Relaxed surfaces of Fe3Pd8 (I4/mmm)

Miller indices refer to the conventional cell with roughly a = 2.7 Å, c = 42.4 Å. A slab's termination, or an adsorbate's site, needn't be the most stable one. Unless it was free, the lattice is the bulk crystal's, which may come from another functional.

A (101) slab (12 Fe and 32 Pd atoms, net moment 49.8 μB), relaxed in r2SCAN with the first 16 atoms held:
44
Lattice="2.7372 0 0 -1.3686 21.0257 0 0 0 24.9391" pbc="T T F"
Pd 1.369 9.166 10.603
Fe 1.369 13.024 10.855
Pd 1.369 16.845 11.104
Fe 1.369 20.669 11.353
Pd 0 3.468 11.603
Fe 0 7.289 11.852
Pd 0 11.147 12.104
Pd 0 14.713 12.336
Pd 0 18.798 12.603
Pd 1.369 1.337 12.835
Pd 1.369 5.422 13.102
Pd 1.369 8.988 13.334
Fe 1.369 12.846 13.586
Pd 1.369 16.667 13.835
Fe 1.369 20.491 14.085
Pd 0 3.29 14.334
Pd 0 19.232 7.219
Pd 1.369 1.627 7.434
Pd 1.369 5.837 7.705
Pd 1.369 9.226 7.891
Fe 1.369 13.191 8.42
Pd 1.369 17.082 8.363
Fe 1.369 20.864 8.607
Pd 0 3.653 8.78
Fe 0 7.452 9.109
Pd 0 11.25 9.271
Pd 0 14.979 9.531
Pd 0 19.005 9.893
Pd 1.369 1.528 10.114
Pd 1.369 5.591 10.378
Fe 0 7.142 14.621
Pd 0 10.937 14.803
Pd 0 14.559 15.021
Pd 0 18.522 15.411
Pd 1.369 1.182 15.63
Pd 1.369 5.223 15.888
Pd 1.369 8.921 16.205
Fe 1.369 12.689 16.177
Fe 1.369 20.304 16.521
Pd 1.369 16.427 16.598
Pd 0 3.123 16.996
Fe 0 6.978 17.044
Pd 0 11.003 17.521
Pd 0 14.228 17.685
